Relaxed point defects in Sn3Te4 (R-3m)

Each is one defect in a periodic cell, named by the atoms that it adds and removes. Nearby atoms may have rearranged, and its site needn't be the most stable one. Unless it was free, the lattice is the bulk crystal's, which may come from another functional.

One Sn vacancy (Sn20Te28), relaxed in r2SCAN+rVV10:
48
Lattice="10.6648 -3.6944 0 2.133 -11.0832 0 12.7977 -19.7034 -14.1813" pbc="T T T"
Sn 23.493 -30.855 -14.179
Sn 19.12 -30.788 -14.176
Sn 21.373 -27.023 -14.179
Te 14.926 -28.408 -12.383
Te 19.2 -28.314 -12.375
Te 12.807 -24.625 -12.37
Te 17.061 -24.631 -12.394
Te 21.409 -24.574 -12.392
Te 14.846 -20.883 -12.395
Te 19.189 -20.939 -12.363
Sn 14.954 -25.961 -10.411
Sn 19.274 -25.776 -10.423
Sn 16.946 -22.131 -10.421
Sn 12.798 -22.176 -10.306
Sn 10.629 -18.459 -10.298
Sn 19.193 -18.464 -10.298
Sn 14.937 -18.445 -10.3
Te 10.642 -23.371 -8.693
Te 14.925 -23.437 -8.73
Te 19.139 -23.375 -8.734
Te 12.788 -19.694 -8.688
Te 17.057 -19.721 -8.692
Te 10.683 -15.99 -8.681
Te 14.972 -15.966 -8.728
Te 10.624 -18.515 -5.453
Te 14.913 -18.491 -5.5
Te 8.539 -14.76 -5.489
Te 12.808 -14.787 -5.493
Te 14.954 -11.11 -5.488
Te 10.671 -11.044 -5.452
Te 6.457 -11.106 -5.448
Sn 6.402 -16.017 -3.883
Sn 10.659 -16.036 -3.881
Sn 14.966 -16.022 -3.883
Sn 12.797 -12.305 -3.875
Sn 8.649 -12.35 -3.76
Sn 6.322 -8.705 -3.759
Sn 10.642 -8.52 -3.77
Te 10.749 -13.598 -1.786
Te 6.406 -13.542 -1.818
Te 4.187 -9.907 -1.79
Te 8.535 -9.85 -1.788
Te 12.789 -9.856 -1.811
Te 6.396 -6.167 -1.806
Te 10.669 -6.073 -1.799
Sn 4.222 -7.458 -0.003
Sn 6.475 -3.693 -0.005
Sn 2.103 -3.626 -0.003
